Relaxed structures from a DFT study of Cl2 adsorbed on Ru(0001), with a full layer of H in fcc hollows

They can include metastable forms and reference structures, such as a clean host or a free molecule. Learned potentials proposed many of the starting structures, and made any amorphous part.

A slab (Cl2H16Ru64), relaxed in r2SCAN+rVV10 with the first 32 atoms held:
82
Lattice="10.788 0 0 -5.394 9.3427 0 0 0 24" pbc="T T F"
Ru 0 1.557 5
Ru 2.697 1.557 5
Ru 5.394 1.557 5
Ru 8.091 1.557 5
Ru -1.349 3.893 5
Ru 1.349 3.893 5
Ru 4.045 3.893 5
Ru 6.743 3.893 5
Ru -2.697 6.229 5
Ru 0 6.229 5
Ru 2.697 6.229 5
Ru 5.394 6.229 5
Ru -4.045 8.564 5
Ru -1.349 8.564 5
Ru 1.349 8.564 5
Ru 4.045 8.564 5
Ru 1.349 0.779 7.126
Ru 4.045 0.779 7.126
Ru 6.743 0.779 7.126
Ru 9.44 0.779 7.126
Ru 0 3.114 7.126
Ru 2.697 3.114 7.126
Ru 5.394 3.114 7.126
Ru 8.091 3.114 7.126
Ru -1.349 5.45 7.126
Ru 1.349 5.45 7.126
Ru 4.045 5.45 7.126
Ru 6.743 5.45 7.126
Ru -2.697 7.786 7.126
Ru 0 7.786 7.126
Ru 2.697 7.786 7.126
Ru 5.394 7.786 7.126
Ru 0.006 1.554 9.233
Ru 2.701 1.553 9.234
Ru 5.399 1.555 9.232
Ru 8.096 1.554 9.232
Ru -1.343 3.89 9.233
Ru 1.354 3.891 9.232
Ru 4.05 3.89 9.234
Ru 6.748 3.891 9.231
Ru -2.692 6.226 9.23
Ru 0.005 6.226 9.232
Ru 2.703 6.227 9.232
Ru 5.399 6.225 9.231
Ru -4.041 8.561 9.234
Ru -1.344 8.562 9.232
Ru 1.353 8.561 9.232
Ru 4.051 8.562 9.232
Ru 1.356 0.776 11.347
Ru 4.057 0.773 11.336
Ru 6.75 0.776 11.337
Ru 9.444 0.773 11.336
Ru -0.001 3.115 11.331
Ru 2.712 3.115 11.334
Ru 5.399 3.109 11.337
Ru 8.1 3.111 11.338
Ru -1.341 5.447 11.337
Ru 1.356 5.445 11.337
Ru 4.053 5.448 11.338
Ru 6.75 5.446 11.336
Ru -2.689 7.78 11.337
Ru 0.008 7.782 11.337
Ru 2.704 7.781 11.337
Ru 5.401 7.782 11.337
H 1.354 2.342 12.348
H -1.344 2.327 12.373
H 4.064 2.329 12.373
H 6.753 2.331 12.372
H -2.688 4.666 12.373
H 0.01 4.67 12.374
H 2.707 4.67 12.374
H 5.404 4.666 12.371
H -4.035 7.006 12.373
H -1.339 7.002 12.374
H 1.358 7.002 12.372
H 4.057 7.002 12.374
H -2.676 9.322 12.363
H 0.011 9.337 12.374
H 2.706 9.338 12.373
H 5.393 9.327 12.367
Cl 1.509 1.609 14.562
Cl 1.533 1.336 16.591

A slab (Cl2H16Ru64), relaxed in r2SCAN+rVV10 with the first 32 atoms held:
82
Lattice="10.788 0 0 -5.394 9.3427 0 0 0 24" pbc="T T F"
Ru 0 1.557 5
Ru 2.697 1.557 5
Ru 5.394 1.557 5
Ru 8.091 1.557 5
Ru -1.349 3.893 5
Ru 1.349 3.893 5
Ru 4.045 3.893 5
Ru 6.743 3.893 5
Ru -2.697 6.229 5
Ru 0 6.229 5
Ru 2.697 6.229 5
Ru 5.394 6.229 5
Ru -4.045 8.564 5
Ru -1.349 8.564 5
Ru 1.349 8.564 5
Ru 4.045 8.564 5
Ru 1.349 0.779 7.126
Ru 4.045 0.779 7.126
Ru 6.743 0.779 7.126
Ru 9.44 0.779 7.126
Ru 0 3.114 7.126
Ru 2.697 3.114 7.126
Ru 5.394 3.114 7.126
Ru 8.091 3.114 7.126
Ru -1.349 5.45 7.126
Ru 1.349 5.45 7.126
Ru 4.045 5.45 7.126
Ru 6.743 5.45 7.126
Ru -2.697 7.786 7.126
Ru 0 7.786 7.126
Ru 2.697 7.786 7.126
Ru 5.394 7.786 7.126
Ru 0.004 1.554 9.234
Ru 2.702 1.555 9.232
Ru 5.399 1.554 9.232
Ru 8.097 1.553 9.233
Ru -1.343 3.891 9.232
Ru 1.353 3.89 9.235
Ru 4.051 3.891 9.231
Ru 6.748 3.89 9.233
Ru -2.692 6.226 9.232
Ru 0.005 6.226 9.232
Ru 2.702 6.226 9.232
Ru 5.399 6.226 9.23
Ru -4.04 8.562 9.232
Ru -1.343 8.561 9.232
Ru 1.354 8.562 9.232
Ru 4.05 8.562 9.234
Ru 1.36 0.773 11.335
Ru 4.053 0.776 11.337
Ru 6.748 0.773 11.337
Ru 9.447 0.775 11.346
Ru 0.013 3.114 11.336
Ru 2.703 3.109 11.338
Ru 5.402 3.111 11.337
Ru 8.089 3.115 11.33
Ru -1.341 5.445 11.337
Ru 1.356 5.448 11.338
Ru 4.054 5.446 11.336
Ru 6.75 5.447 11.337
Ru -2.689 7.782 11.337
Ru 0.007 7.781 11.337
Ru 2.704 7.782 11.338
Ru 5.402 7.78 11.336
H -1.348 2.342 12.348
H 1.37 2.33 12.371
H 4.056 2.331 12.372
H 6.748 2.327 12.374
H -2.687 4.67 12.374
H 0.01 4.671 12.374
H 2.707 4.666 12.372
H 5.403 4.666 12.373
H -4.036 7.002 12.374
H -1.339 7.002 12.372
H 1.359 7.002 12.374
H 4.056 7.005 12.373
H -5.374 9.32 12.361
H -2.685 9.337 12.374
H 0.009 9.338 12.373
H 2.697 9.329 12.37
Cl 9.766 1.683 14.562
Cl 9.853 1.43 16.591

A slab (Cl2H16Ru64), relaxed in rev-vdW-DF2 with the first 32 atoms held:
82
Lattice="10.8452 0 0 -5.4226 9.3922 0 0 0 24.1272" pbc="T T F"
Ru 0 1.565 5.027
Ru 2.711 1.565 5.027
Ru 5.423 1.565 5.027
Ru 8.134 1.565 5.027
Ru -1.356 3.914 5.027
Ru 1.356 3.914 5.027
Ru 4.066 3.914 5.027
Ru 6.779 3.914 5.027
Ru -2.711 6.262 5.027
Ru 0 6.262 5.027
Ru 2.711 6.262 5.027
Ru 5.423 6.262 5.027
Ru -4.066 8.609 5.027
Ru -1.356 8.609 5.027
Ru 1.356 8.609 5.027
Ru 4.066 8.609 5.027
Ru 1.356 0.783 7.164
Ru 4.066 0.783 7.164
Ru 6.779 0.783 7.164
Ru 9.49 0.783 7.164
Ru 0 3.131 7.164
Ru 2.711 3.131 7.164
Ru 5.423 3.131 7.164
Ru 8.134 3.131 7.164
Ru -1.356 5.479 7.164
Ru 1.356 5.479 7.164
Ru 4.066 5.479 7.164
Ru 6.779 5.479 7.164
Ru -2.711 7.827 7.164
Ru 0 7.827 7.164
Ru 2.711 7.827 7.164
Ru 5.423 7.827 7.164
Ru 0.007 1.562 9.282
Ru 2.715 1.561 9.283
Ru 5.428 1.563 9.281
Ru 8.139 1.562 9.28
Ru -1.351 3.91 9.282
Ru 1.361 3.912 9.28
Ru 4.071 3.911 9.283
Ru 6.783 3.912 9.279
Ru -2.706 6.259 9.279
Ru 0.004 6.259 9.28
Ru 2.717 6.26 9.281
Ru 5.427 6.258 9.279
Ru -4.062 8.607 9.282
Ru -1.351 8.608 9.281
Ru 1.36 8.606 9.281
Ru 4.073 8.608 9.28
Ru 1.362 0.783 11.41
Ru 4.077 0.777 11.394
Ru 6.785 0.781 11.396
Ru 9.491 0.777 11.394
Ru -0.002 3.132 11.39
Ru 2.726 3.133 11.391
Ru 5.427 3.126 11.396
Ru 8.142 3.128 11.396
Ru -1.349 5.478 11.396
Ru 1.362 5.474 11.395
Ru 4.074 5.478 11.397
Ru 6.785 5.475 11.395
Ru -2.704 7.822 11.396
Ru 0.007 7.824 11.396
Ru 2.717 7.823 11.396
Ru 5.428 7.823 11.395
H 4.083 2.341 12.441
H 6.788 2.345 12.439
H 9.491 2.341 12.44
H 1.365 2.361 12.422
H -2.704 4.691 12.44
H 0.009 4.696 12.441
H 2.719 4.696 12.442
H 5.432 4.692 12.439
H -4.058 7.046 12.441
H -1.348 7.041 12.442
H 1.365 7.04 12.44
H 4.077 7.04 12.442
H -2.69 9.372 12.431
H 0.01 9.388 12.441
H 2.719 9.389 12.441
H 5.416 9.372 12.429
Cl 1.337 1.504 14.563
Cl 1.265 1.183 16.626

A slab (Cl2H16Ru64), relaxed in vdW-DF2 with the first 32 atoms held:
82
Lattice="11.1785 0 0 -5.5893 9.6809 0 0 0 24.8688" pbc="T T F"
Ru 0 1.613 5.181
Ru 2.795 1.613 5.181
Ru 5.589 1.613 5.181
Ru 8.384 1.613 5.181
Ru -1.398 4.034 5.181
Ru 1.398 4.034 5.181
Ru 4.191 4.034 5.181
Ru 6.987 4.034 5.181
Ru -2.795 6.455 5.181
Ru 0 6.455 5.181
Ru 2.795 6.455 5.181
Ru 5.589 6.455 5.181
Ru -4.191 8.874 5.181
Ru -1.398 8.874 5.181
Ru 1.398 8.874 5.181
Ru 4.191 8.874 5.181
Ru 1.398 0.807 7.384
Ru 4.191 0.807 7.384
Ru 6.987 0.807 7.384
Ru 9.782 0.807 7.384
Ru 0 3.227 7.384
Ru 2.795 3.227 7.384
Ru 5.589 3.227 7.384
Ru 8.384 3.227 7.384
Ru -1.398 5.647 7.384
Ru 1.398 5.647 7.384
Ru 4.191 5.647 7.384
Ru 6.987 5.647 7.384
Ru -2.795 8.068 7.384
Ru 0 8.068 7.384
Ru 2.795 8.068 7.384
Ru 5.589 8.068 7.384
Ru 0.007 1.61 9.567
Ru 2.799 1.609 9.567
Ru 5.595 1.611 9.566
Ru 8.389 1.61 9.566
Ru -1.391 4.03 9.568
Ru 1.403 4.032 9.565
Ru 4.197 4.031 9.568
Ru 6.992 4.032 9.564
Ru -2.789 6.451 9.565
Ru 0.005 6.452 9.566
Ru 2.801 6.452 9.566
Ru 5.595 6.45 9.565
Ru -4.187 8.871 9.567
Ru -1.392 8.872 9.566
Ru 1.402 8.871 9.566
Ru 4.198 8.872 9.565
Ru 4.203 0.802 11.745
Ru 6.993 0.805 11.747
Ru 9.782 0.802 11.745
Ru -0.003 3.23 11.74
Ru 2.81 3.23 11.742
Ru 5.593 3.223 11.747
Ru 8.392 3.224 11.747
Ru -1.391 5.646 11.747
Ru 1.403 5.643 11.746
Ru 4.198 5.646 11.748
Ru 6.993 5.644 11.746
Ru -2.787 8.062 11.746
Ru 0.007 8.065 11.747
Ru 2.801 8.064 11.746
Ru 5.595 8.063 11.746
Ru 1.403 0.806 11.759
H 1.402 2.426 12.745
H 4.206 2.415 12.768
H 6.993 2.419 12.767
H 9.78 2.415 12.767
H -2.79 4.838 12.767
H 0.006 4.842 12.769
H 2.8 4.842 12.77
H 5.595 4.838 12.767
H -4.186 7.262 12.769
H -1.392 7.258 12.77
H 1.403 7.258 12.767
H 4.198 7.258 12.77
H -2.78 9.666 12.757
H 0.007 9.678 12.769
H 2.799 9.678 12.769
H 5.585 9.667 12.757
Cl 1.422 1.596 15.087
Cl 1.4 1.338 17.212

A slab (Cl2H16Ru64), relaxed in rev-vdW-DF2 with the first 32 atoms held:
82
Lattice="10.8452 0 0 -5.4226 9.3922 0 0 0 24.1272" pbc="T T F"
Ru 0 1.565 5.027
Ru 2.711 1.565 5.027
Ru 5.423 1.565 5.027
Ru 8.134 1.565 5.027
Ru -1.356 3.914 5.027
Ru 1.356 3.914 5.027
Ru 4.066 3.914 5.027
Ru 6.779 3.914 5.027
Ru -2.711 6.262 5.027
Ru 0 6.262 5.027
Ru 2.711 6.262 5.027
Ru 5.423 6.262 5.027
Ru -4.066 8.609 5.027
Ru -1.356 8.609 5.027
Ru 1.356 8.609 5.027
Ru 4.066 8.609 5.027
Ru 1.356 0.783 7.164
Ru 4.066 0.783 7.164
Ru 6.779 0.783 7.164
Ru 9.49 0.783 7.164
Ru 0 3.131 7.164
Ru 2.711 3.131 7.164
Ru 5.423 3.131 7.164
Ru 8.134 3.131 7.164
Ru -1.356 5.479 7.164
Ru 1.356 5.479 7.164
Ru 4.066 5.479 7.164
Ru 6.779 5.479 7.164
Ru -2.711 7.827 7.164
Ru 0 7.827 7.164
Ru 2.711 7.827 7.164
Ru 5.423 7.827 7.164
Ru 0.005 1.561 9.275
Ru 2.715 1.564 9.271
Ru 5.426 1.565 9.271
Ru 8.139 1.562 9.275
Ru -1.347 3.91 9.299
Ru 1.362 3.921 9.303
Ru 4.064 3.905 9.3
Ru 6.777 3.911 9.272
Ru -2.704 6.264 9.271
Ru 0.011 6.256 9.294
Ru 2.711 6.255 9.296
Ru 5.419 6.26 9.269
Ru -4.061 8.614 9.296
Ru -1.354 8.605 9.266
Ru 1.356 8.607 9.277
Ru 4.072 8.607 9.268
Ru 1.339 0.798 11.395
Ru 6.803 0.788 11.379
Ru 9.466 0.769 11.383
Ru 0.019 3.097 11.409
Ru 2.698 3.123 11.401
Ru 5.46 3.145 11.39
Ru 8.125 3.128 11.39
Ru -1.382 5.493 11.383
Ru 4.096 5.491 11.386
Ru 6.778 5.482 11.38
Ru -2.7 7.784 11.386
Ru 0.004 7.82 11.374
Ru 2.728 7.836 11.388
Ru 5.41 7.814 11.389
Ru 4.081 0.772 11.498
Ru 1.356 5.51 11.504
H 5.427 0.003 12.415
H 8.147 0.002 12.444
H 9.439 2.332 12.412
H 4.12 2.357 12.39
H -0.146 4.631 12.354
H 2.831 4.659 12.366
H 5.43 4.682 12.444
H 8.135 4.688 12.436
H -4.062 7.06 12.436
H 1.364 7.294 12.428
H -2.704 9.343 12.382
H 5.384 9.357 12.406
H 6.776 2.343 12.452
H -1.341 7.047 12.462
H 4.056 7.033 12.457
H 4.042 0.793 13.108
Cl 1.363 2.34 13.328
Cl 1.321 5.596 13.999

A slab (Cl2H16Ru64), relaxed in vdW-DF2 with the first 32 atoms held:
82
Lattice="11.1785 0 0 -5.5893 9.6809 0 0 0 24.8688" pbc="T T F"
Ru 0 1.613 5.181
Ru 2.795 1.613 5.181
Ru 5.589 1.613 5.181
Ru 8.384 1.613 5.181
Ru -1.398 4.034 5.181
Ru 1.398 4.034 5.181
Ru 4.191 4.034 5.181
Ru 6.987 4.034 5.181
Ru -2.795 6.455 5.181
Ru 0 6.455 5.181
Ru 2.795 6.455 5.181
Ru 5.589 6.455 5.181
Ru -4.191 8.874 5.181
Ru -1.398 8.874 5.181
Ru 1.398 8.874 5.181
Ru 4.191 8.874 5.181
Ru 1.398 0.807 7.384
Ru 4.191 0.807 7.384
Ru 6.987 0.807 7.384
Ru 9.782 0.807 7.384
Ru 0 3.227 7.384
Ru 2.795 3.227 7.384
Ru 5.589 3.227 7.384
Ru 8.384 3.227 7.384
Ru -1.398 5.647 7.384
Ru 1.398 5.647 7.384
Ru 4.191 5.647 7.384
Ru 6.987 5.647 7.384
Ru -2.795 8.068 7.384
Ru 0 8.068 7.384
Ru 2.795 8.068 7.384
Ru 5.589 8.068 7.384
Ru -1.393 8.872 9.547
Ru 4.198 8.872 9.55
Ru 0.006 1.608 9.555
Ru 2.805 1.609 9.554
Ru 5.593 1.61 9.554
Ru 8.39 1.609 9.558
Ru -1.385 4.029 9.587
Ru 1.406 4.045 9.587
Ru 4.188 4.022 9.59
Ru 6.986 4.03 9.553
Ru 0.017 6.447 9.581
Ru 2.794 6.446 9.583
Ru -2.785 6.455 9.554
Ru 5.586 6.451 9.55
Ru -4.183 8.881 9.582
Ru 1.399 8.87 9.562
Ru 1.378 0.83 11.736
Ru 7.019 0.817 11.727
Ru 9.758 0.795 11.728
Ru 0.028 3.179 11.748
Ru 2.773 3.212 11.743
Ru 5.641 3.244 11.737
Ru 8.369 3.225 11.739
Ru -1.433 5.672 11.728
Ru 4.232 5.666 11.732
Ru 6.988 5.651 11.729
Ru -2.773 8.013 11.73
Ru -0.004 8.06 11.718
Ru 2.824 8.08 11.734
Ru 5.573 8.05 11.736
Ru 4.21 0.795 11.892
Ru 1.401 5.684 11.884
H -0.131 4.776 12.632
H 5.606 0.005 12.735
H 4.245 2.447 12.693
H 9.73 2.418 12.726
H 2.904 4.805 12.662
H 1.409 7.51 12.72
H -2.801 9.627 12.679
H 5.556 9.639 12.721
H 8.397 0.006 12.772
H 6.993 2.416 12.787
H 5.597 4.827 12.772
H 8.383 4.83 12.762
H -4.19 7.281 12.755
H -1.388 7.263 12.799
H 4.19 7.257 12.792
H 4.164 0.819 13.508
Cl 1.394 2.396 13.78
Cl 1.354 5.799 14.443
